Relaxed surfaces of Pa2Ir6B (Fm-3m)

Miller indices refer to the conventional cell with roughly a = 8.2 Å. A slab's termination, or an adsorbate's site, needn't be the most stable one. Unless it was free, the lattice is the bulk crystal's, which may come from another functional.

A (111) slab (3 B, 18 Ir and 6 Pa atoms), relaxed in PBEsol:
27
Lattice="5.8245 0 0 -2.9122 5.0441 0 0 0 27.4579" pbc="T T F"
Pa 0 0 7.717
Ir 2.912 0.109 7.857
Ir 1.551 2.467 7.857
Ir 4.274 2.467 7.857
B 0 3.363 8.943
Ir 0 1.629 10.215
Pa 2.912 1.681 10.15
Ir -1.502 4.23 10.215
Ir 1.502 4.23 10.215
Ir 1.406 0.812 12.524
Ir 4.418 0.812 12.524
Pa 0 3.363 12.534
Ir 2.912 3.42 12.524
B 2.912 1.681 13.729
Pa 0 0 14.924
Ir -1.406 2.551 14.934
Ir 1.406 2.551 14.934
Ir 0 4.986 14.934
Ir 0 1.734 17.243
Ir -1.41 4.177 17.243
Ir 1.41 4.177 17.243
Pa 2.912 1.681 17.308
B 0 0 18.515
Ir 1.551 0.895 19.601
Ir 4.274 0.895 19.601
Ir 2.912 3.253 19.601
Pa 0 3.363 19.741

A (311) slab (5 B, 30 Ir and 10 Pa atoms), relaxed in PBEsol:
45
Lattice="5.8245 0 0 -2.9122 9.6588 0 0 0 26.7119" pbc="T T F"
Pa 0 8.697 7.832
Ir 1.544 3.856 8.032
Ir 4.281 3.856 8.032
Ir 2.913 8.626 8.143
B 0 5.3 8.189
Ir 2.914 1.562 8.673
Pa 0 1.653 8.705
Ir -1.46 6.548 9.023
Ir 1.461 6.548 9.024
Ir 0 4.331 10.337
Pa 2.912 4.313 10.293
Ir -1.473 9.261 10.262
Ir 1.473 9.261 10.261
B 2.912 1.101 10.707
Pa 0 7.018 11.409
Ir 2.912 7.101 11.479
Ir 1.368 2.226 11.573
Ir 4.457 2.226 11.573
Ir 0 9.655 12.68
Pa 0 0.017 12.755
Ir -1.396 4.785 12.757
Ir 1.396 4.785 12.757
B 2.912 6.146 13.356
Ir 0 2.638 14.032
Pa 2.912 2.618 13.957
Ir -1.396 7.508 13.954
Ir 1.396 7.508 13.955
Ir 1.545 0.408 15.139
Ir 4.279 0.408 15.139
Ir 2.912 5.192 15.233
Pa 0 5.275 15.302
B 0 1.533 16.005
Ir 0 7.962 16.375
Pa 2.912 7.98 16.419
Ir 1.473 3.032 16.45
Ir 4.352 3.032 16.451
Ir -1.461 5.745 17.688
Ir 1.46 5.745 17.689
Pa 2.912 0.981 18.007
Ir -0.001 1.072 18.039
B 0 6.993 18.523
Ir 2.912 3.667 18.569
Ir -1.544 8.437 18.68
Ir 1.544 8.437 18.68
Pa 0 3.596 18.88

A (110) slab (4 B, 24 Ir and 8 Pa atoms), relaxed in PBEsol:
36
Lattice="5.8245 0 0 0 8.237 0 0 0 27.0647" pbc="T T F"
Ir 1.458 0 8.064
Ir 4.366 0 8.064
B 2.912 4.119 8.962
Pa 0 1.999 9.113
Pa 0 6.238 9.113
Ir 2.912 2.105 9.271
Ir 2.912 6.132 9.271
Ir 1.379 4.119 10.556
Ir 4.446 4.119 10.556
Ir 1.509 0 10.7
Ir 4.315 0 10.7
Ir 0 2.156 12.042
Ir 0 6.081 12.042
B 0 0 12.134
Pa 2.912 2.119 12.067
Pa 2.912 6.118 12.067
Ir 1.377 4.119 13.502
Ir 4.448 4.119 13.502
Ir 1.536 0 13.562
Ir 4.289 0 13.562
B 2.912 4.119 14.931
Pa 0 1.999 14.998
Ir 2.912 1.963 15.023
Pa 0 6.238 14.998
Ir 2.912 6.275 15.023
Ir 1.403 4.119 16.365
Ir 4.422 4.119 16.365
Ir 1.533 0 16.508
Ir 4.291 0 16.508
Ir 0 2.014 17.794
Ir 0 6.223 17.794
Pa 2.912 2.119 17.952
Pa 2.912 6.118 17.952
B 0 0 18.102
Ir 1.454 4.119 19.001
Ir 4.371 4.119 19.001

A (211) slab (7 B, 42 Ir and 14 Pa atoms), relaxed in PBEsol:
63
Lattice="5.8245 0 0 0 14.267 0 0 0 27.3183" pbc="T T F"
Ir 1.509 3.478 8.081
Ir 4.315 3.478 8.081
B 0 4.921 8.427
Pa 0 1.229 8.578
Ir 2.912 1.25 8.691
Pa 0 8.289 8.663
Ir 2.912 8.189 8.926
Ir 1.461 5.978 9.486
Ir 4.363 5.978 9.486
Ir 1.336 13.055 9.503
Ir 4.489 13.055 9.503
Pa 2.912 10.677 9.933
Ir 0 10.661 9.967
B 2.912 14.235 10.286
Ir 0 3.552 10.428
Pa 2.912 3.558 10.38
Ir 1.477 8.395 11.144
Ir 4.347 8.395 11.144
Ir 1.403 1.198 11.231
Ir 4.421 1.198 11.231
Pa 0 5.992 11.916
B 0 9.748 11.861
Pa 0 13.003 11.94
Ir 2.912 6.08 11.995
Ir 2.912 12.975 11.972
Ir 1.391 3.517 12.858
Ir 4.434 3.517 12.858
Ir 1.536 10.739 12.865
Ir 4.288 10.739 12.865
Pa 2.912 1.136 13.644
Ir 0 8.383 13.645
Ir 0 1.128 13.673
B 2.912 4.756 13.659
Pa 2.912 8.376 13.675
Ir 1.391 5.995 14.46
Ir 4.434 5.995 14.46
Ir 1.536 13.039 14.453
Ir 4.288 13.039 14.453
Ir 2.912 3.431 15.324
Ir 2.912 10.803 15.346
Pa 0 3.519 15.403
Pa 0 10.775 15.378
B 0 14.03 15.457
Ir 1.403 8.313 16.088
Ir 4.421 8.313 16.088
Ir 1.477 1.116 16.175
Ir 4.347 1.116 16.175
Ir 0 5.959 16.89
Pa 2.912 5.954 16.939
B 2.912 9.544 17.032
Ir 0 13.117 17.351
Pa 2.912 13.101 17.385
Ir 1.461 3.533 17.833
Ir 4.363 3.533 17.833
Ir 1.336 10.723 17.815
Ir 4.489 10.723 17.815
Ir 2.912 1.322 18.392
Ir 2.912 8.261 18.628
Pa 0 1.223 18.656
Pa 0 8.282 18.741
B 0 4.59 18.891
Ir 1.509 6.033 19.237
Ir 4.315 6.033 19.237

A (221) slab (8 B, 48 Ir and 16 Pa atoms), relaxed in PBEsol:
72
Lattice="5.8245 0 0 0 17.4734 0 0 0 27.935" pbc="T T F"
Ir 1.585 2.01 8.024
Ir 4.239 2.01 8.024
Pa 2.912 4.284 8.655
Ir 0 4.367 8.806
B 0 2.29 9.302
Ir 1.386 6.553 9.555
Ir 4.438 6.553 9.555
Ir 2.912 9.069 9.635
Pa 2.912 0.258 9.668
Ir 0 0.263 10.024
Pa 0 8.934 10.064
Ir 1.554 11.326 10.314
Ir 4.27 11.326 10.314
Ir 1.545 2.628 10.727
Ir 4.28 2.628 10.727
B 2.912 7.393 10.814
Pa 2.912 13.618 10.829
Ir 0 13.627 11.058
Ir 1.484 15.973 11.444
Ir 4.34 15.973 11.444
Pa 0 4.983 11.473
Ir 2.912 4.998 11.568
B 0 11.387 11.701
Ir 1.401 7.296 12.306
Ir 4.423 7.296 12.306
Pa 2.912 9.741 12.371
Pa 0 0.974 12.578
Ir 2.912 1.083 12.591
Ir 0 9.634 12.886
B 2.912 16.514 12.963
Ir 1.482 12.13 13.089
Ir 4.342 12.13 13.089
Ir 1.461 3.421 13.397
Ir 4.363 3.421 13.397
Ir 2.912 14.524 13.583
Pa 0 14.565 13.6
Pa 2.912 5.821 14.335
Ir 0 5.861 14.352
Ir 1.451 16.965 14.538
Ir 4.373 16.965 14.538
Ir 1.43 8.256 14.846
Ir 4.394 8.256 14.846
B 0 3.871 14.972
Ir 2.912 10.751 15.049
Ir 0 1.829 15.344
Pa 2.912 1.938 15.357
Pa 0 10.645 15.564
Ir 1.511 13.089 15.629
Ir 4.314 13.089 15.629
B 2.912 8.998 16.234
Ir 0 15.388 16.367
Ir 1.428 4.413 16.491
Ir 4.397 4.413 16.491
Pa 2.912 15.403 16.462
Ir 2.912 6.759 16.877
Pa 0 6.768 17.106
B 0 12.993 17.121
Ir 1.367 0.284 17.208
Ir 4.457 0.284 17.208
Ir 1.358 9.06 17.621
Ir 4.467 9.06 17.621
Ir 2.912 2.649 17.911
Pa 2.912 11.451 17.871
Pa 0 2.655 18.267
Ir 0 11.316 18.3
Ir 1.526 13.833 18.38
Ir 4.298 13.833 18.38
B 2.912 0.623 18.633
Ir 2.912 16.019 19.129
Pa 0 16.101 19.28
Ir 1.327 0.902 19.911
Ir 4.498 0.902 19.911

A (221) slab (12 B, 72 Ir and 24 Pa atoms), relaxed in PBEsol:
108
Lattice="5.8245 0 0 0 17.4734 0 0 0 33.4263" pbc="T T F"
Ir 1.584 1.788 7.973
Ir 4.24 1.788 7.973
Pa 2.912 4.063 8.484
Ir 0 4.147 8.65
B 0 2.086 9.248
Ir 1.353 6.378 9.307
Ir 4.472 6.378 9.307
Pa 2.912 0.089 9.695
Pa 0 8.793 9.796
Ir 2.912 8.83 9.943
Ir 0 0.11 10.099
B 2.912 6.856 10.616
Ir 1.549 11.075 10.576
Ir 4.276 11.075 10.576
Ir 1.541 2.478 10.669
Ir 4.283 2.478 10.669
Pa 2.912 13.516 11.026
Pa 0 4.884 11.282
Ir 0 13.622 11.255
Ir 2.912 4.851 11.375
Ir 1.511 15.885 11.57
Ir 4.313 15.885 11.57
B 0 11.619 11.876
Ir 1.398 7.301 12.06
Ir 4.426 7.301 12.06
Pa 0 0.9 12.595
Ir 2.912 0.969 12.574
Pa 2.912 9.701 12.6
Ir 0 9.648 12.689
B 2.912 16.439 13.111
Ir 1.497 3.355 13.294
Ir 4.327 3.355 13.294
Ir 1.496 12.146 13.313
Ir 4.329 12.146 13.313
Pa 0 14.585 13.82
Ir 2.912 14.501 13.864
Pa 2.912 5.839 14.043
Ir 0 5.889 14.055
B 0 3.864 14.692
Ir 1.41 8.251 14.699
Ir 4.414 8.251 14.699
Ir 1.45 16.983 14.661
Ir 4.374 16.983 14.661
Ir 0 1.848 15.345
Pa 2.912 1.925 15.342
Ir 2.912 10.739 15.326
Pa 0 10.688 15.368
Ir 1.504 13.107 15.927
Ir 4.321 13.107 15.927
Ir 1.509 4.39 16.082
Ir 4.316 4.39 16.082
B 2.912 8.752 16.098
Pa 2.912 15.519 16.643
Ir 0 15.577 16.605
Pa 0 6.808 16.783
Ir 2.912 6.751 16.821
Ir 1.403 0.464 17.344
Ir 4.421 0.464 17.344
B 0 13.575 17.328
Ir 1.409 9.22 17.499
Ir 4.416 9.22 17.499
Pa 0 2.928 18.084
Ir 2.912 3.006 18.081
Ir 0 11.588 18.101
Pa 2.912 11.639 18.059
B 2.912 0.99 18.734
Ir 1.502 14.077 18.727
Ir 4.322 14.077 18.727
Ir 1.462 5.344 18.765
Ir 4.363 5.344 18.765
Ir 2.912 16.438 19.371
Pa 0 16.488 19.383
Pa 2.912 7.742 19.607
Ir 0 7.826 19.563
Ir 1.415 1.498 20.132
Ir 4.409 1.498 20.132
Ir 1.417 10.181 20.114
Ir 4.408 10.181 20.114
B 0 5.888 20.316
Ir 2.912 12.68 20.738
Pa 2.912 3.954 20.831
Pa 0 12.626 20.826
Ir 0 3.885 20.852
Ir 1.514 15.026 21.366
Ir 4.311 15.026 21.366
B 2.912 10.708 21.551
Ir 1.401 6.442 21.856
Ir 4.423 6.442 21.856
Ir 0 0.002 22.051
Pa 2.912 17.444 22.145
Ir 2.912 8.705 22.171
Pa 0 8.811 22.4
Ir 1.371 2.376 22.757
Ir 4.453 2.376 22.757
B 0 15.471 22.81
Ir 1.363 11.252 22.85
Ir 4.461 11.252 22.85
Ir 2.912 4.744 23.328
Ir 0 13.497 23.483
Pa 2.912 13.534 23.63
Pa 0 4.764 23.731
Ir 1.56 15.949 24.119
Ir 4.265 15.949 24.119
B 2.912 2.768 24.178
Ir 2.912 0.707 24.777
Pa 0 0.79 24.943
Ir 1.328 3.066 25.453
Ir 4.496 3.066 25.453

A (221) slab (8 B, 48 Ir and 16 Pa atoms), relaxed in PBEsol:
72
Lattice="5.8245 0 0 0 17.4734 0 0 0 26.5224" pbc="T T F"
Pa 2.912 2.091 7.909
Ir 0 2.018 8.055
B 0 17.445 8.3
Ir 1.361 4.305 8.569
Ir 4.464 4.305 8.569
Ir 1.463 13.311 8.672
Ir 4.362 13.311 8.672
Pa 0 6.796 9.083
Pa 2.912 15.511 9.054
Ir 0 15.635 9.197
Ir 2.912 6.822 9.279
Ir 1.54 0.475 9.798
Ir 4.284 0.475 9.798
Ir 1.541 9.048 9.839
Ir 4.283 9.048 9.839
B 2.912 4.83 9.89
Pa 2.912 11.626 10.237
Ir 0 11.69 10.485
Ir 2.912 2.821 10.625
Pa 0 2.899 10.617
B 0 9.695 11.11
Ir 1.404 14.08 11.186
Ir 4.42 14.08 11.186
Ir 1.4 5.348 11.316
Ir 4.424 5.348 11.316
Ir 2.912 16.589 11.837
Ir 0 7.697 11.927
Pa 2.912 7.748 11.91
Pa 0 16.544 11.851
Ir 1.506 10.215 12.541
Ir 4.319 10.215 12.541
B 2.912 14.573 12.538
Ir 1.527 1.435 12.617
Ir 4.297 1.435 12.617
Ir 2.912 12.538 13.184
Pa 0 12.58 13.181
Pa 2.912 3.922 13.341
Ir 0 3.964 13.338
Ir 1.385 15.067 13.905
Ir 4.439 15.067 13.905
B 0 1.93 13.984
Ir 1.407 6.288 13.982
Ir 4.418 6.288 13.982
Pa 0 8.755 14.612
Ir 2.912 8.805 14.596
Ir 0 17.387 14.685
Pa 2.912 17.432 14.671
Ir 1.512 11.155 15.207
Ir 4.313 11.155 15.207
Ir 1.508 2.422 15.337
Ir 4.316 2.422 15.337
B 2.912 6.807 15.413
Pa 2.912 13.604 15.905
Ir 0 13.682 15.898
Ir 2.912 4.812 16.038
Pa 0 4.876 16.285
B 0 11.673 16.632
Ir 1.371 7.454 16.684
Ir 4.453 7.454 16.684
Ir 1.372 16.027 16.724
Ir 4.452 16.027 16.724
Ir 0 9.681 17.244
Ir 2.912 0.867 17.325
Pa 2.912 9.706 17.439
Pa 0 0.992 17.469
Ir 1.45 3.192 17.85
Ir 4.375 3.192 17.85
Ir 1.551 12.198 17.953
Ir 4.273 12.198 17.953
B 2.912 16.531 18.223
Ir 2.912 14.485 18.468
Pa 0 14.412 18.613

A (211) slab (7 B, 42 Ir and 14 Pa atoms), relaxed in PBEsol with the first 27 atoms held:
63
Lattice="5.8245 0 0 0 14.267 0 0 0 28.1833" pbc="T T F"
Ir 1.498 3.532 11.978
Ir 4.326 3.532 11.978
Ir 1.414 10.735 12.026
Ir 4.41 10.735 12.026
Pa 0 1.189 12.843
Ir 2.912 1.223 12.794
B 0 4.756 12.843
Pa 0 8.322 12.843
Ir 2.912 8.288 12.891
Ir 1.498 5.979 13.708
Ir 4.326 5.979 13.708
Ir 1.414 13.044 13.659
Ir 4.41 13.044 13.659
B 2.912 0 14.524
Pa 2.912 3.567 14.524
Ir 0 10.735 14.476
Pa 2.912 10.7 14.524
Ir 0 3.532 14.573
Ir 1.498 8.288 15.341
Ir 4.326 8.288 15.341
Ir 1.414 1.223 15.389
Ir 4.41 1.223 15.389
Pa 0 5.945 16.206
Ir 2.912 5.979 16.157
B 0 9.511 16.206
Pa 0 13.078 16.206
Ir 2.912 13.044 16.254
Pa 2.912 1.319 7.965
Ir 0 1.384 7.98
Ir 1.556 13.02 8.781
Ir 4.269 13.02 8.781
Pa 0 3.656 9.359
Pa 0 10.663 9.415
Ir 2.912 10.791 9.513
B 0 14.246 9.468
Ir 2.912 3.455 9.609
Ir 1.475 1.219 10.414
Ir 4.349 1.219 10.414
Ir 1.334 8.276 10.407
Ir 4.49 8.276 10.407
Pa 2.912 5.9 10.891
Ir 0 5.886 11.017
B 2.912 9.468 11.124
Ir 0 13.014 11.231
Pa 2.912 13.051 11.162
Ir 1.418 3.532 16.982
Ir 4.406 3.532 16.982
Ir 1.53 10.693 17.074
Ir 4.295 10.693 17.074
Ir 0 1.257 17.793
Ir 0 8.2 17.85
Pa 2.912 1.152 17.9
B 2.912 4.788 17.905
Pa 2.912 8.396 17.979
Ir 1.441 13.081 18.545
Ir 4.383 13.081 18.545
Ir 1.357 5.999 18.631
Ir 4.467 5.999 18.631
Ir 2.912 3.51 19.51
Pa 0 3.581 19.63
B 0 14.151 19.629
Ir 1.473 1.324 20.172
Ir 4.352 1.324 20.172
